Relaxed structures: Nb4ZnSi

One point defect at a time was put into Nb4ZnSi: Si vacancy; Zn-on-Si antisite; Nb vacancy. The perfect cell has 24 atoms. Its lattice was held, and the atoms relaxed.

Nb4ZnSi (P4/mcc), relaxed in PBEsol:
{"group": "P4/mcc", "cell": {"a": 6.174, "c": 5.084}, "sites": [["Nb", "8m", 0.1615, 0.3471, 0], ["Si", "2c", 0.5, 0.5, 0.25], ["Zn", "2a", 0, 0, 0.25]]}

Nb4ZnSi (P4/mcc), relaxed in r2SCAN+D3(BJ):
{"group": "P4/mcc", "cell": {"a": 6.191, "c": 5.08}, "sites": [["Nb", "8m", 0.1621, 0.3467, 0], ["Si", "2c", 0.5, 0.5, 0.25], ["Zn", "2a", 0, 0, 0.25]]}

A neutral Si vacancy in Nb4ZnSi (P4/mcc), 24-atom cell, relaxed in r2SCAN:
{"group": "I422", "cell": {"a": 8.804, "c": 10.213}, "sites": [["Nb", "16k", 0.088, 0.2349, 0.8787], ["Nb", "16k", 0.0973, 0.244, 0.3768], ["Si", "2b", 0, 0, 0.5], ["Si", "4e", 0, 0, 0.2534], ["Zn", "4c", 0, 0.5, 0], ["Zn", "4d", 0, 0.5, 0.25]]}

A neutral Si vacancy in Nb4ZnSi (P4/mcc), 24-atom cell, relaxed in PBEsol:
{"group": "I422", "cell": {"a": 8.731, "c": 10.168}, "sites": [["Nb", "16k", 0.0886, 0.235, 0.8795], ["Nb", "16k", 0.0981, 0.2443, 0.3765], ["Si", "2b", 0, 0, 0.5], ["Si", "4e", 0, 0, 0.2527], ["Zn", "4c", 0, 0.5, 0], ["Zn", "4d", 0, 0.5, 0.25]]}

A neutral Si vacancy in Nb4ZnSi (P4/mcc), 24-atom cell, relaxed in r2SCAN+D3(BJ):
{"group": "I422", "cell": {"a": 8.755, "c": 10.16}, "sites": [["Nb", "16k", 0.0881, 0.235, 0.8788], ["Nb", "16k", 0.0974, 0.2443, 0.3767], ["Si", "2b", 0, 0, 0.5], ["Si", "4e", 0, 0, 0.2535], ["Zn", "4c", 0, 0.5, 0], ["Zn", "4d", 0, 0.5, 0.25]]}

A neutral Zn-on-Si antisite in Nb4ZnSi (P4/mcc), 24-atom cell, relaxed in r2SCAN:
{"group": "I422", "cell": {"a": 8.804, "c": 10.213}, "sites": [["Nb", "16k", 0.0928, 0.2454, 0.3756], ["Nb", "16k", 0.0938, 0.2475, 0.8739], ["Si", "2b", 0, 0, 0.5], ["Si", "4e", 0, 0, 0.2484], ["Zn", "2a", 0, 0, 0], ["Zn", "4c", 0, 0.5, 0], ["Zn", "4d", 0, 0.5, 0.25]]}

A neutral Zn-on-Si antisite in Nb4ZnSi (P4/mcc), 24-atom cell, relaxed in PBEsol:
{"group": "I422", "cell": {"a": 8.731, "c": 10.168}, "sites": [["Nb", "16k", 0.0934, 0.2458, 0.3755], ["Nb", "16k", 0.0944, 0.2477, 0.8741], ["Si", "2b", 0, 0, 0.5], ["Si", "4e", 0, 0, 0.2483], ["Zn", "2a", 0, 0, 0], ["Zn", "4c", 0, 0.5, 0], ["Zn", "4d", 0, 0.5, 0.25]]}

A neutral Zn-on-Si antisite in Nb4ZnSi (P4/mcc), 24-atom cell, relaxed in r2SCAN+D3(BJ):
{"group": "I422", "cell": {"a": 8.755, "c": 10.16}, "sites": [["Nb", "16k", 0.0929, 0.2456, 0.3756], ["Nb", "16k", 0.0938, 0.2476, 0.8739], ["Si", "2b", 0, 0, 0.5], ["Si", "4e", 0, 0, 0.2486], ["Zn", "2a", 0, 0, 0], ["Zn", "4c", 0, 0.5, 0], ["Zn", "4d", 0, 0.5, 0.25]]}

A neutral Nb vacancy in Nb4ZnSi (P4/mcc), 24-atom cell, relaxed in r2SCAN:
23
Lattice="6.2252 0 5.1064 0 6.2252 5.1064 0 -6.2252 5.1064" pbc="T T T"
Zn 0.011 0.083 1.238
Zn 0 -0.027 3.831
Nb 2.187 -0.94 5.106
Nb 4.003 0.976 5.106
Nb 1.046 2.182 5.106
Si 2.991 -3.122 6.356
Zn 0 -0.027 6.382
Si 3.163 3.095 6.381
Nb 5.187 -4.022 7.573
Nb 1.005 4.078 7.566
Nb 4.069 5.195 7.638
Nb 2.165 -5.222 7.663
Nb 4.069 -1.031 7.681
Nb 2.165 1.003 7.656
Nb 5.187 2.203 7.746
Nb 1.005 -2.147 7.753
Si 3.163 -3.13 8.938
Zn 0.011 0.083 8.975
Si 2.991 3.103 8.964
Nb 5.356 -2.299 10.213
Nb 2.218 -1.06 10.213
Nb 4.104 1.025 10.213
Nb 5.15 4.067 10.213

A neutral Nb vacancy in Nb4ZnSi (P4/mcc), 24-atom cell, relaxed in PBEsol:
23
Lattice="6.1739 0 5.0842 0 6.1739 5.0842 0 -6.1739 5.0842" pbc="T T T"
Zn 0.019 0.098 1.229
Nb 2.164 -0.931 5.084
Nb 3.963 0.963 5.084
Nb 1.029 2.168 5.084
Si 2.957 -3.103 6.325
Si 3.138 3.075 6.353
Nb 5.148 -3.988 7.537
Nb 0.988 4.046 7.532
Nb 2.156 -5.192 7.643
Nb 4.039 -1.02 7.638
Nb 2.156 0.982 7.61
Nb 4.039 5.154 7.615
Nb 0.988 -2.128 7.72
Nb 5.148 2.186 7.716
Si 3.138 -3.099 8.9
Zn 6.17 -0.029 8.899
Zn 0.019 0.098 8.94
Si 2.957 3.071 8.928
Nb 5.332 -2.298 10.168
Nb 2.202 -1.039 10.168
Nb 4.062 1.006 10.168
Nb 5.108 4.039 10.168
Zn 6.17 -0.029 11.438

A neutral Nb vacancy in Nb4ZnSi (P4/mcc), 24-atom cell, relaxed in r2SCAN+D3(BJ):
23
Lattice="6.1908 0 5.0802 0 6.1908 5.0802 0 -6.1908 5.0802" pbc="T T T"
Zn 0.014 0.089 1.229
Nb 2.171 -0.936 5.08
Nb 3.982 0.969 5.08
Nb 1.037 2.169 5.08
Si 2.971 -3.108 6.321
Si 3.147 3.082 6.348
Nb 5.161 -4.003 7.536
Nb 0.996 4.056 7.529
Nb 2.15 -5.195 7.624
Nb 4.048 -1.021 7.636
Nb 2.15 0.996 7.616
Nb 4.048 5.17 7.605
Nb 0.996 -2.135 7.712
Nb 5.161 2.188 7.704
Si 3.147 -3.109 8.893
Zn 6.188 -0.029 8.892
Zn 0.014 0.089 8.932
Si 2.971 3.082 8.92
Nb 5.343 -2.3 10.16
Nb 2.203 -1.046 10.16
Nb 4.079 1.015 10.16
Nb 5.124 4.049 10.16
Zn 6.188 -0.029 11.429
